Relaxed surfaces of Sr2BiO4 (Pbam)

Miller indices refer to the conventional cell with roughly a = 6.2 Å, b = 10.4 Å, c = 3.6 Å. A slab's termination, or an adsorbate's site, needn't be the most stable one. Unless it was free, the lattice is the bulk crystal's, which may come from another functional.

A (130) slab with N added as an adsorbate (12 Bi, 1 N, 48 O and 24 Sr atoms), relaxed in RPBE with the first 52 atoms held:
85
Lattice="7.2618 0 0 0 21.6002 0 0 0 24.3343" pbc="T T F"
O 1.815 18.079 6.896
O 5.446 18.079 6.896
O 1.815 21.473 7.037
O 5.446 21.473 7.037
O 0 15.314 7.073
O 3.631 15.314 7.073
Sr 0 19.734 7.271
Sr 3.631 19.734 7.271
Sr 0 1.397 7.673
Sr 3.631 1.397 7.673
Bi 1.815 5.454 7.802
Bi 5.446 5.454 7.802
O 0 3.955 7.864
O 3.631 3.955 7.864
Bi 1.815 16.355 7.973
Bi 5.446 16.355 7.973
O 0 7.158 8.198
O 3.631 7.158 8.198
Sr 0 9.503 8.226
Sr 3.631 9.503 8.226
O 1.815 11.197 8.406
O 5.446 11.197 8.406
Sr 0 13.152 8.39
Sr 3.631 13.152 8.39
O 0 17.174 9.204
O 3.631 17.174 9.204
O 1.815 14.64 9.303
O 5.446 14.64 9.303
O 1.815 1.927 9.623
O 5.446 1.927 9.623
O 0 20.935 9.834
O 3.631 20.935 9.834
O 1.815 5.286 9.939
O 5.446 5.286 9.939
Sr 0 3.531 10.463
Sr 3.631 3.531 10.463
Sr 0 6.882 10.71
Sr 3.631 6.882 10.71
O 0 9.484 10.693
O 3.631 9.484 10.693
Bi 1.815 0.275 10.917
Bi 5.446 0.275 10.917
Bi 1.815 11.075 10.917
Bi 5.446 11.075 10.917
O 0 12.666 11.141
O 3.631 12.666 11.141
Sr 0 15.269 11.124
Sr 3.631 15.269 11.124
Sr 0 18.62 11.371
Sr 3.631 18.62 11.371
O 1.815 16.864 11.895
O 5.446 16.864 11.895
O 0.093 1.223 12.073
O 3.539 1.223 12.074
O 5.447 20.193 12.245
O 1.815 20.27 12.328
O 1.816 7.505 12.502
O 5.446 7.522 12.5
O 3.707 4.881 12.702
O 7.188 4.882 12.702
Sr 0.003 8.98 13.427
Sr 3.628 8.979 13.426
O 1.815 10.935 13.437
O 5.446 10.949 13.425
Sr 0.023 12.599 13.61
Sr 3.609 12.598 13.609
O 0.235 14.929 13.637
O 3.384 14.924 13.636
Bi 1.815 5.791 13.925
Bi 5.446 5.836 13.89
Bi 1.812 16.419 14.01
O 3.815 18.311 13.985
O 7.084 18.305 13.983
Bi 5.446 16.93 14.071
Sr 3.744 20.727 14.084
Sr 7.151 20.723 14.085
Sr 3.745 2.64 14.383
Sr 7.15 2.639 14.382
O 5.448 0.747 14.686
O 3.661 6.851 14.783
O 7.232 6.852 14.783
O 1.816 3.963 14.952
O 5.448 4.138 15.062
O 1.817 0.848 15.346
N 1.816 21.398 16.03

A (111) slab with O added as an adsorbate (6 Bi, 25 O and 12 Sr atoms), relaxed in RPBE with the first 24 atoms held:
43
Lattice="7.2498 0 0 1.8184 11.0481 0 0 0 23.4407" pbc="T T F"
O 0.914 2.407 6.596
O 4.037 3.996 6.883
Sr 2.1 8.034 6.862
Sr 5.722 2.253 7.109
O 8.485 10.263 7.087
O 7.116 7.468 7.354
Bi 1.999 4.024 7.497
Bi 6.427 9.746 7.509
O 3.858 0.758 7.808
Sr 5.116 6.04 7.844
Sr 1.339 0.456 8.098
O 2.533 6.078 8.395
O 3.986 8.841 8.38
O 6.761 4.381 8.719
O 6.489 1.417 9.463
O 2.13 3.064 9.508
Sr 7.755 7.037 9.707
O 6.664 9.527 9.787
Sr 4.004 1.384 10.141
O 5.271 6.694 10.293
Bi 7.238 3.289 10.47
Bi 4.522 8.813 10.47
O 3.773 10.932 10.647
Sr 3.221 5.194 10.799
Sr 8.541 10.637 11.13
O 2.336 8.046 11.173
O 5.194 3.483 11.352
O 8.021 5.023 11.461
O 7.555 2.085 12.275
O 4.729 0.482 12.426
Sr 5.883 6.201 12.973
Sr 2.162 0.538 13.099
O 3.34 5.989 13.227
Bi 2.633 7.961 13.284
O 4.684 8.656 13.391
Bi 5.326 2.396 13.474
O 2.056 9.973 13.512
O 3.24 2.722 13.617
Sr 1.479 4.309 13.85
O 7.98 7.4 13.995
O 6.265 4.135 14.171
Sr 7.062 9.943 14.396
O 5.656 1.15 15.072

A (111) slab with O added as an adsorbate (6 Bi, 25 O and 12 Sr atoms), relaxed in RPBE with the first 24 atoms held:
43
Lattice="7.2498 0 0 1.8184 11.0481 0 0 0 23.4407" pbc="T T F"
O 0.914 2.407 6.596
O 4.037 3.996 6.883
Sr 2.1 8.034 6.862
Sr 5.722 2.253 7.109
O 8.485 10.263 7.087
O 7.116 7.468 7.354
Bi 1.999 4.024 7.497
Bi 6.427 9.746 7.509
O 3.858 0.758 7.808
Sr 5.116 6.04 7.844
Sr 1.339 0.456 8.098
O 2.533 6.078 8.395
O 3.986 8.841 8.38
O 6.761 4.381 8.719
O 6.489 1.417 9.463
O 2.13 3.064 9.508
Sr 7.755 7.037 9.707
O 6.664 9.527 9.787
Sr 4.004 1.384 10.141
O 5.271 6.694 10.293
Bi 7.238 3.289 10.47
Bi 4.522 8.813 10.47
O 3.773 10.932 10.647
Sr 3.221 5.194 10.799
Sr 8.548 10.647 11.108
O 2.455 8.137 11.235
O 5.206 3.48 11.465
O 8 5.036 11.451
O 0.534 2.158 12.203
O 4.727 0.448 12.395
O 4.961 8.793 12.613
Sr 5.947 5.999 12.85
Sr 2.207 0.559 13.074
O 3.345 5.81 13.185
Bi 2.657 7.777 13.437
Bi 5.438 2.351 13.48
O 7.802 7.427 13.703
O 1.847 10.506 13.698
Sr 1.576 4.115 13.838
O 3.368 2.484 14.057
Sr 6.862 9.622 14.051
O 6.415 4.073 14.329
O 6.718 0.393 14.683

A (111) slab (6 Bi, 24 O and 12 Sr atoms), relaxed in RPBE with the first 24 atoms held:
42
Lattice="7.2498 0 0 1.8184 11.0481 0 0 0 23.4407" pbc="T T F"
O 0.914 2.407 6.596
O 4.037 3.996 6.883
Sr 2.1 8.034 6.862
Sr 5.722 2.253 7.109
O 8.485 10.263 7.087
O 7.116 7.468 7.354
Bi 1.999 4.024 7.497
Bi 6.427 9.746 7.509
O 3.858 0.758 7.808
Sr 5.116 6.04 7.844
Sr 1.339 0.456 8.098
O 2.533 6.078 8.395
O 3.986 8.841 8.38
O 6.761 4.381 8.719
O 6.489 1.417 9.463
O 2.13 3.064 9.508
Sr 7.755 7.037 9.707
O 6.664 9.527 9.787
Sr 4.004 1.384 10.141
O 5.271 6.694 10.293
Bi 7.238 3.289 10.47
Bi 4.522 8.813 10.47
O 3.773 10.932 10.647
Sr 3.221 5.194 10.799
O 2.297 8.09 11.224
Sr 8.521 10.644 11.174
O 7.984 5.046 11.447
O 5.141 3.461 11.472
O 0.467 2.152 12.205
O 4.645 0.213 12.547
Sr 5.864 6.13 12.956
Sr 2.187 0.533 13.075
O 3.302 5.974 13.209
Bi 2.611 7.956 13.317
Bi 5.313 2.511 13.525
O 4.649 8.594 13.586
O 1.993 9.969 13.628
Sr 1.465 4.297 13.836
O 3.208 2.63 13.945
O 7.929 7.364 13.957
Sr 6.845 9.576 14.205
O 6.308 4.247 14.335

A (111) slab with CO added as an adsorbate (6 Bi, 1 C, 25 O and 12 Sr atoms), relaxed in RPBE with the first 24 atoms held:
44
Lattice="7.2498 0 0 1.8184 11.0481 0 0 0 23.4407" pbc="T T F"
O 0.914 2.407 6.596
O 4.037 3.996 6.883
Sr 2.1 8.034 6.862
Sr 5.722 2.253 7.109
O 8.485 10.263 7.087
O 7.116 7.468 7.354
Bi 1.999 4.024 7.497
Bi 6.427 9.746 7.509
O 3.858 0.758 7.808
Sr 5.116 6.04 7.844
Sr 1.339 0.456 8.098
O 2.533 6.078 8.395
O 3.986 8.841 8.38
O 6.761 4.381 8.719
O 6.489 1.417 9.463
O 2.13 3.064 9.508
Sr 7.755 7.037 9.707
O 6.664 9.527 9.787
Sr 4.004 1.384 10.141
O 5.271 6.694 10.293
Bi 7.238 3.289 10.47
Bi 4.522 8.813 10.47
O 3.773 10.932 10.647
Sr 3.221 5.194 10.799
Sr 8.538 10.587 11.031
O 2.318 8.139 11.266
O 5.225 3.435 11.469
O 8.015 5.004 11.459
O 0.462 2.106 12.229
O 4.914 0.312 12.558
Sr 5.879 6.006 12.839
Sr 2.294 0.586 13.029
O 4.536 9.052 13.094
O 3.283 5.91 13.195
Bi 2.532 7.848 13.43
Bi 5.505 2.394 13.503
O 7.58 7.532 13.613
O 3.418 2.599 13.776
Sr 1.563 4.146 13.833
Sr 6.539 9.499 14.215
O 6.409 4.161 14.269
O 0.661 1.029 15.214
C 6.694 0.872 15.281
O 5.875 0.158 15.865

A (111) slab with CO added as an adsorbate (6 Bi, 1 C, 25 O and 12 Sr atoms), relaxed in RPBE with the first 24 atoms held:
44
Lattice="7.2498 0 0 1.8184 11.0481 0 0 0 23.4407" pbc="T T F"
O 0.914 2.407 6.596
O 4.037 3.996 6.883
Sr 2.1 8.034 6.862
Sr 5.722 2.253 7.109
O 8.485 10.263 7.087
O 7.116 7.468 7.354
Bi 1.999 4.024 7.497
Bi 6.427 9.746 7.509
O 3.858 0.758 7.808
Sr 5.116 6.04 7.844
Sr 1.339 0.456 8.098
O 2.533 6.078 8.395
O 3.986 8.841 8.38
O 6.761 4.381 8.719
O 6.489 1.417 9.463
O 2.13 3.064 9.508
Sr 7.755 7.037 9.707
O 6.664 9.527 9.787
Sr 4.004 1.384 10.141
O 5.271 6.694 10.293
Bi 7.238 3.289 10.47
Bi 4.522 8.813 10.47
O 3.773 10.932 10.647
Sr 3.221 5.194 10.799
Sr 8.555 10.572 11.183
O 2.419 8.041 11.335
O 5.118 3.491 11.521
O 7.942 5.052 11.476
O 0.459 2.233 12.262
O 4.734 0.514 12.589
Sr 5.844 6.047 12.679
O 4.953 8.731 12.979
Sr 2.078 0.494 13.092
O 3.482 5.756 13.149
Bi 5.186 2.384 13.455
Bi 2.929 7.98 13.488
O 1.942 10.074 13.57
Sr 1.682 4.322 13.846
O 7.647 7.207 13.938
O 3.173 2.475 14.068
Sr 6.972 9.568 14.322
C 7.237 6.76 15.168
O 7.106 5.475 15.265
O 6.971 7.63 16.054

A (130) slab with O added as an adsorbate (12 Bi, 49 O and 24 Sr atoms), relaxed in RPBE with the first 52 atoms held:
85
Lattice="7.2618 0 0 0 21.6002 0 0 0 24.3343" pbc="T T F"
O 1.815 18.079 6.896
O 5.446 18.079 6.896
O 1.815 21.473 7.037
O 5.446 21.473 7.037
O 0 15.314 7.073
O 3.631 15.314 7.073
Sr 0 19.734 7.271
Sr 3.631 19.734 7.271
Sr 0 1.397 7.673
Sr 3.631 1.397 7.673
Bi 1.815 5.454 7.802
Bi 5.446 5.454 7.802
O 0 3.955 7.864
O 3.631 3.955 7.864
Bi 1.815 16.355 7.973
Bi 5.446 16.355 7.973
O 0 7.158 8.198
O 3.631 7.158 8.198
Sr 0 9.503 8.226
Sr 3.631 9.503 8.226
O 1.815 11.197 8.406
O 5.446 11.197 8.406
Sr 0 13.152 8.39
Sr 3.631 13.152 8.39
O 0 17.174 9.204
O 3.631 17.174 9.204
O 1.815 14.64 9.303
O 5.446 14.64 9.303
O 1.815 1.927 9.623
O 5.446 1.927 9.623
O 0 20.935 9.834
O 3.631 20.935 9.834
O 1.815 5.286 9.939
O 5.446 5.286 9.939
Sr 0 3.531 10.463
Sr 3.631 3.531 10.463
Sr 0 6.882 10.71
Sr 3.631 6.882 10.71
O 0 9.484 10.693
O 3.631 9.484 10.693
Bi 1.815 0.275 10.917
Bi 5.446 0.275 10.917
Bi 1.815 11.075 10.917
Bi 5.446 11.075 10.917
O 0 12.666 11.141
O 3.631 12.666 11.141
Sr 0 15.269 11.124
Sr 3.631 15.269 11.124
Sr 0 18.62 11.371
Sr 3.631 18.62 11.371
O 1.815 16.864 11.895
O 5.446 16.864 11.895
O 3.626 1.198 12.005
O 7.26 1.197 12.005
O 1.817 20.217 12.216
O 5.435 20.223 12.209
O 1.836 7.465 12.506
O 5.465 7.463 12.506
O 0.007 4.913 12.668
O 3.637 4.911 12.67
Sr 0.036 9.005 13.416
Sr 3.67 9.021 13.418
O 5.534 10.841 13.371
O 1.903 10.864 13.386
O 5.585 14.308 13.543
Sr 0.136 12.616 13.611
Sr 3.768 12.683 13.61
O 2.557 14.701 13.581
O 6.955 14.935 13.692
Bi 1.835 5.806 13.873
Bi 5.465 5.805 13.873
Bi 1.889 16.687 14.033
O 3.599 18.167 13.975
O 7.078 18.333 13.981
Bi 5.492 16.921 14.067
Sr 3.616 20.865 14.128
Sr 7.242 20.877 14.12
Sr 0.007 2.519 14.556
Sr 3.636 2.521 14.56
O 0.016 6.846 14.748
O 3.648 6.847 14.748
O 1.822 0.753 14.767
O 5.432 0.755 14.762
O 1.82 4.13 15.019
O 5.457 4.128 15.019

A (130) slab with O added as an adsorbate (12 Bi, 49 O and 24 Sr atoms), relaxed in RPBE with the first 52 atoms held:
85
Lattice="7.2618 0 0 0 21.6002 0 0 0 24.3343" pbc="T T F"
O 1.815 18.079 6.896
O 5.446 18.079 6.896
O 1.815 21.473 7.037
O 5.446 21.473 7.037
O 0 15.314 7.073
O 3.631 15.314 7.073
Sr 0 19.734 7.271
Sr 3.631 19.734 7.271
Sr 0 1.397 7.673
Sr 3.631 1.397 7.673
Bi 1.815 5.454 7.802
Bi 5.446 5.454 7.802
O 0 3.955 7.864
O 3.631 3.955 7.864
Bi 1.815 16.355 7.973
Bi 5.446 16.355 7.973
O 0 7.158 8.198
O 3.631 7.158 8.198
Sr 0 9.503 8.226
Sr 3.631 9.503 8.226
O 1.815 11.197 8.406
O 5.446 11.197 8.406
Sr 0 13.152 8.39
Sr 3.631 13.152 8.39
O 0 17.174 9.204
O 3.631 17.174 9.204
O 1.815 14.64 9.303
O 5.446 14.64 9.303
O 1.815 1.927 9.623
O 5.446 1.927 9.623
O 0 20.935 9.834
O 3.631 20.935 9.834
O 1.815 5.286 9.939
O 5.446 5.286 9.939
Sr 0 3.531 10.463
Sr 3.631 3.531 10.463
Sr 0 6.882 10.71
Sr 3.631 6.882 10.71
O 0 9.484 10.693
O 3.631 9.484 10.693
Bi 1.815 0.275 10.917
Bi 5.446 0.275 10.917
Bi 1.815 11.075 10.917
Bi 5.446 11.075 10.917
O 0 12.666 11.141
O 3.631 12.666 11.141
Sr 0 15.269 11.124
Sr 3.631 15.269 11.124
Sr 0 18.62 11.371
Sr 3.631 18.62 11.371
O 1.815 16.864 11.895
O 5.446 16.864 11.895
O 0.023 1.245 11.996
O 3.607 1.245 11.996
O 5.446 20.233 12.197
O 1.815 20.257 12.256
O 1.815 7.5 12.512
O 5.446 7.522 12.518
O 3.662 4.933 12.674
O 7.23 4.933 12.674
Sr 0.001 8.995 13.434
Sr 3.63 8.995 13.434
O 1.815 10.928 13.432
O 5.446 10.942 13.426
Sr 0.023 12.607 13.612
Sr 3.608 12.607 13.612
O 0.246 14.92 13.63
O 3.385 14.92 13.63
Bi 1.815 5.808 13.889
Bi 5.446 5.825 13.879
Bi 1.815 16.434 14.009
O 3.803 18.294 13.959
O 7.089 18.294 13.959
Bi 5.446 16.936 14.068
Sr 3.676 20.754 14.204
Sr 7.216 20.754 14.204
Sr 3.703 2.556 14.462
Sr 7.189 2.556 14.462
O 5.446 0.79 14.713
O 1.815 0.834 14.82
O 0.004 6.858 14.766
O 3.627 6.858 14.766
O 1.815 4.059 14.946
O 5.446 4.14 15.032
O 1.815 21.3 15.747

A (130) slab with CO added as an adsorbate (12 Bi, 1 C, 49 O and 24 Sr atoms), relaxed in RPBE with the first 52 atoms held:
86
Lattice="7.2618 0 0 0 21.6002 0 0 0 24.3343" pbc="T T F"
O 1.815 18.079 6.896
O 5.446 18.079 6.896
O 1.815 21.473 7.037
O 5.446 21.473 7.037
O 0 15.314 7.073
O 3.631 15.314 7.073
Sr 0 19.734 7.271
Sr 3.631 19.734 7.271
Sr 0 1.397 7.673
Sr 3.631 1.397 7.673
Bi 1.815 5.454 7.802
Bi 5.446 5.454 7.802
O 0 3.955 7.864
O 3.631 3.955 7.864
Bi 1.815 16.355 7.973
Bi 5.446 16.355 7.973
O 0 7.158 8.198
O 3.631 7.158 8.198
Sr 0 9.503 8.226
Sr 3.631 9.503 8.226
O 1.815 11.197 8.406
O 5.446 11.197 8.406
Sr 0 13.152 8.39
Sr 3.631 13.152 8.39
O 0 17.174 9.204
O 3.631 17.174 9.204
O 1.815 14.64 9.303
O 5.446 14.64 9.303
O 1.815 1.927 9.623
O 5.446 1.927 9.623
O 0 20.935 9.834
O 3.631 20.935 9.834
O 1.815 5.286 9.939
O 5.446 5.286 9.939
Sr 0 3.531 10.463
Sr 3.631 3.531 10.463
Sr 0 6.882 10.71
Sr 3.631 6.882 10.71
O 0 9.484 10.693
O 3.631 9.484 10.693
Bi 1.815 0.275 10.917
Bi 5.446 0.275 10.917
Bi 1.815 11.075 10.917
Bi 5.446 11.075 10.917
O 0 12.666 11.141
O 3.631 12.666 11.141
Sr 0 15.269 11.124
Sr 3.631 15.269 11.124
Sr 0 18.62 11.371
Sr 3.631 18.62 11.371
O 1.815 16.864 11.895
O 5.446 16.864 11.895
O 3.811 1.203 12.143
O 7.082 1.203 12.143
O 1.815 20.116 12.331
O 5.446 20.264 12.289
O 1.815 7.506 12.484
O 5.446 7.505 12.503
O 0.127 4.837 12.721
O 3.505 4.837 12.721
Sr 3.642 8.954 13.421
Sr 7.25 8.954 13.421
O 1.815 10.94 13.415
O 5.446 10.953 13.426
Sr 0.022 12.589 13.604
Sr 3.609 12.589 13.604
O 0.238 14.926 13.64
O 3.393 14.926 13.64
Bi 1.815 5.851 13.911
Bi 5.446 5.756 13.987
Bi 1.815 16.408 14.011
O 3.8 18.335 14.026
O 7.093 18.335 14.026
Sr 0.119 20.747 13.99
Sr 3.511 20.747 13.989
Bi 5.446 16.964 14.079
Sr 0.149 2.702 14.296
Sr 3.482 2.703 14.294
O 1.816 0.709 14.758
O 0.091 6.866 14.814
O 3.54 6.866 14.814
O 5.446 3.782 14.984
O 1.816 4.165 15.106
O 5.442 0.341 16.237
C 5.427 0.661 17.377
O 5.412 0.963 18.502

A (130) slab with CO added as an adsorbate (12 Bi, 1 C, 49 O and 24 Sr atoms), relaxed in RPBE with the first 52 atoms held:
86
Lattice="7.2618 0 0 0 21.6002 0 0 0 24.3343" pbc="T T F"
O 1.815 18.079 6.896
O 5.446 18.079 6.896
O 1.815 21.473 7.037
O 5.446 21.473 7.037
O 0 15.314 7.073
O 3.631 15.314 7.073
Sr 0 19.734 7.271
Sr 3.631 19.734 7.271
Sr 0 1.397 7.673
Sr 3.631 1.397 7.673
Bi 1.815 5.454 7.802
Bi 5.446 5.454 7.802
O 0 3.955 7.864
O 3.631 3.955 7.864
Bi 1.815 16.355 7.973
Bi 5.446 16.355 7.973
O 0 7.158 8.198
O 3.631 7.158 8.198
Sr 0 9.503 8.226
Sr 3.631 9.503 8.226
O 1.815 11.197 8.406
O 5.446 11.197 8.406
Sr 0 13.152 8.39
Sr 3.631 13.152 8.39
O 0 17.174 9.204
O 3.631 17.174 9.204
O 1.815 14.64 9.303
O 5.446 14.64 9.303
O 1.815 1.927 9.623
O 5.446 1.927 9.623
O 0 20.935 9.834
O 3.631 20.935 9.834
O 1.815 5.286 9.939
O 5.446 5.286 9.939
Sr 0 3.531 10.463
Sr 3.631 3.531 10.463
Sr 0 6.882 10.71
Sr 3.631 6.882 10.71
O 0 9.484 10.693
O 3.631 9.484 10.693
Bi 1.815 0.275 10.917
Bi 5.446 0.275 10.917
Bi 1.815 11.075 10.917
Bi 5.446 11.075 10.917
O 0 12.666 11.141
O 3.631 12.666 11.141
Sr 0 15.269 11.124
Sr 3.631 15.269 11.124
Sr 0 18.62 11.371
Sr 3.631 18.62 11.371
O 1.815 16.864 11.895
O 5.446 16.864 11.895
O 0.131 1.194 12.117
O 3.5 1.194 12.117
O 5.446 20.17 12.276
O 1.815 20.262 12.34
O 1.815 7.506 12.503
O 5.446 7.502 12.476
O 3.766 4.825 12.721
O 7.126 4.825 12.721
Sr 0.009 8.944 13.421
Sr 3.621 8.944 13.421
O 1.815 10.942 13.433
O 5.446 10.958 13.408
Sr 0.021 12.583 13.603
Sr 3.61 12.583 13.603
O 0.238 14.928 13.642
O 3.393 14.928 13.642
Bi 5.446 5.85 13.913
Bi 1.815 5.749 13.996
Bi 1.815 16.4 14.012
O 3.812 18.335 14.024
O 7.08 18.335 14.024
Sr 3.763 20.741 14.012
Sr 7.13 20.741 14.012
Bi 5.446 16.947 14.077
Sr 3.788 2.708 14.293
Sr 7.104 2.708 14.293
O 5.446 0.694 14.762
O 3.738 6.87 14.816
O 7.155 6.87 14.816
O 1.815 3.734 14.98
O 5.446 4.169 15.117
O 1.815 0.25 16.244
C 1.815 0.626 17.367
O 1.815 0.983 18.476

A (130) slab with CO added as an adsorbate (12 Bi, 1 C, 49 O and 24 Sr atoms), relaxed in RPBE with the first 52 atoms held:
86
Lattice="7.2618 0 0 0 21.6002 0 0 0 24.3343" pbc="T T F"
O 1.815 18.079 6.896
O 5.446 18.079 6.896
O 1.815 21.473 7.037
O 5.446 21.473 7.037
O 0 15.314 7.073
O 3.631 15.314 7.073
Sr 0 19.734 7.271
Sr 3.631 19.734 7.271
Sr 0 1.397 7.673
Sr 3.631 1.397 7.673
Bi 1.815 5.454 7.802
Bi 5.446 5.454 7.802
O 0 3.955 7.864
O 3.631 3.955 7.864
Bi 1.815 16.355 7.973
Bi 5.446 16.355 7.973
O 0 7.158 8.198
O 3.631 7.158 8.198
Sr 0 9.503 8.226
Sr 3.631 9.503 8.226
O 1.815 11.197 8.406
O 5.446 11.197 8.406
Sr 0 13.152 8.39
Sr 3.631 13.152 8.39
O 0 17.174 9.204
O 3.631 17.174 9.204
O 1.815 14.64 9.303
O 5.446 14.64 9.303
O 1.815 1.927 9.623
O 5.446 1.927 9.623
O 0 20.935 9.834
O 3.631 20.935 9.834
O 1.815 5.286 9.939
O 5.446 5.286 9.939
Sr 0 3.531 10.463
Sr 3.631 3.531 10.463
Sr 0 6.882 10.71
Sr 3.631 6.882 10.71
O 0 9.484 10.693
O 3.631 9.484 10.693
Bi 1.815 0.275 10.917
Bi 5.446 0.275 10.917
Bi 1.815 11.075 10.917
Bi 5.446 11.075 10.917
O 0 12.666 11.141
O 3.631 12.666 11.141
Sr 0 15.269 11.124
Sr 3.631 15.269 11.124
Sr 0 18.62 11.371
Sr 3.631 18.62 11.371
O 1.815 16.864 11.895
O 5.446 16.864 11.895
O 3.635 1.216 11.996
O 7.258 1.22 11.995
O 1.815 20.239 12.2
O 5.447 20.23 12.213
O 1.809 7.503 12.534
O 5.454 7.505 12.536
O -0.001 4.96 12.647
O 3.631 4.968 12.641
Sr 3.63 8.994 13.43
O 1.823 10.942 13.414
O 5.442 10.929 13.424
Sr 0.004 8.995 13.489
Sr 3.655 12.61 13.606
Sr 7.24 12.601 13.61
O 3.869 14.925 13.633
O 7.011 14.914 13.632
Bi 1.822 5.795 13.865
Bi 5.443 5.797 13.866
Bi 5.446 16.43 14.009
O 0.154 18.313 13.975
O 3.475 18.315 13.975
Bi 1.817 16.969 14.072
Sr 3.623 20.809 14.144
Sr 0.008 20.807 14.153
Sr 7.261 2.457 14.547
Sr 3.633 2.448 14.586
O 1.814 0.732 14.785
O 5.448 0.728 14.798
O 0.001 6.822 14.777
O 3.629 6.847 14.761
O 1.82 4.097 14.973
O 5.443 4.099 14.975
C 0.102 8.93 16.68
O 0.13 8.491 17.731

A (130) slab with CO added as an adsorbate (12 Bi, 1 C, 49 O and 24 Sr atoms), relaxed in RPBE with the first 52 atoms held:
86
Lattice="7.2618 0 0 0 21.6002 0 0 0 24.3343" pbc="T T F"
O 1.815 18.079 6.896
O 5.446 18.079 6.896
O 1.815 21.473 7.037
O 5.446 21.473 7.037
O 0 15.314 7.073
O 3.631 15.314 7.073
Sr 0 19.734 7.271
Sr 3.631 19.734 7.271
Sr 0 1.397 7.673
Sr 3.631 1.397 7.673
Bi 1.815 5.454 7.802
Bi 5.446 5.454 7.802
O 0 3.955 7.864
O 3.631 3.955 7.864
Bi 1.815 16.355 7.973
Bi 5.446 16.355 7.973
O 0 7.158 8.198
O 3.631 7.158 8.198
Sr 0 9.503 8.226
Sr 3.631 9.503 8.226
O 1.815 11.197 8.406
O 5.446 11.197 8.406
Sr 0 13.152 8.39
Sr 3.631 13.152 8.39
O 0 17.174 9.204
O 3.631 17.174 9.204
O 1.815 14.64 9.303
O 5.446 14.64 9.303
O 1.815 1.927 9.623
O 5.446 1.927 9.623
O 0 20.935 9.834
O 3.631 20.935 9.834
O 1.815 5.286 9.939
O 5.446 5.286 9.939
Sr 0 3.531 10.463
Sr 3.631 3.531 10.463
Sr 0 6.882 10.71
Sr 3.631 6.882 10.71
O 0 9.484 10.693
O 3.631 9.484 10.693
Bi 1.815 0.275 10.917
Bi 5.446 0.275 10.917
Bi 1.815 11.075 10.917
Bi 5.446 11.075 10.917
O 0 12.666 11.141
O 3.631 12.666 11.141
Sr 0 15.269 11.124
Sr 3.631 15.269 11.124
Sr 0 18.62 11.371
Sr 3.631 18.62 11.371
O 1.815 16.864 11.895
O 5.446 16.864 11.895
O 3.635 1.219 11.996
O 7.258 1.219 11.996
O 1.815 20.24 12.201
O 5.446 20.231 12.214
O 1.815 7.506 12.535
O 5.446 7.506 12.531
O 3.637 4.965 12.644
O 7.256 4.965 12.644
O 1.815 10.934 13.431
O 5.446 10.937 13.403
Sr 3.636 8.992 13.458
Sr 7.257 8.992 13.458
Sr 3.653 12.606 13.606
Sr 7.239 12.606 13.606
O 3.876 14.92 13.632
O 7.016 14.92 13.632
Bi 1.815 5.805 13.876
Bi 5.446 5.793 13.857
Bi 5.446 16.43 14.009
O 0.156 18.315 13.974
O 3.475 18.315 13.974
Bi 1.815 16.97 14.072
Sr 0.008 20.81 14.148
Sr 3.623 20.81 14.148
Sr 3.633 2.455 14.563
Sr 7.26 2.455 14.563
O 1.815 0.735 14.784
O 5.446 0.731 14.797
O 0.003 6.839 14.769
O 3.628 6.839 14.769
O 1.815 4.1 14.971
O 5.446 4.102 14.978
C 5.446 8.646 16.829
O 5.446 8.097 17.827

A (111) slab with Cl added as an adsorbate (6 Bi, 1 Cl, 24 O and 12 Sr atoms), relaxed in RPBE with the first 24 atoms held:
43
Lattice="7.2498 0 0 1.8184 11.0481 0 0 0 23.4407" pbc="T T F"
O 0.914 2.407 6.596
O 4.037 3.996 6.883
Sr 2.1 8.034 6.862
Sr 5.722 2.253 7.109
O 8.485 10.263 7.087
O 7.116 7.468 7.354
Bi 1.999 4.024 7.497
Bi 6.427 9.746 7.509
O 3.858 0.758 7.808
Sr 5.116 6.04 7.844
Sr 1.339 0.456 8.098
O 2.533 6.078 8.395
O 3.986 8.841 8.38
O 6.761 4.381 8.719
O 6.489 1.417 9.463
O 2.13 3.064 9.508
Sr 7.755 7.037 9.707
O 6.664 9.527 9.787
Sr 4.004 1.384 10.141
O 5.271 6.694 10.293
Bi 7.238 3.289 10.47
Bi 4.522 8.813 10.47
O 3.773 10.932 10.647
Sr 3.221 5.194 10.799
O 2.513 8.093 11.176
Sr 8.593 10.607 11.183
O 5.128 3.541 11.312
O 7.967 5.009 11.48
O 7.411 2.093 12.302
O 5.159 8.787 12.519
O 4.791 0.612 12.61
Sr 5.884 6.161 12.822
O 3.439 5.837 13.113
Bi 5.26 2.572 13.228
Sr 2.131 0.463 13.33
Bi 2.685 7.922 13.483
O 1.915 10.081 13.486
O 3.23 2.742 13.659
Sr 1.558 4.496 13.908
O 7.919 7.19 13.871
Sr 6.951 9.513 14.204
O 6.255 4.004 14.292
Cl 4.954 10.545 15.931
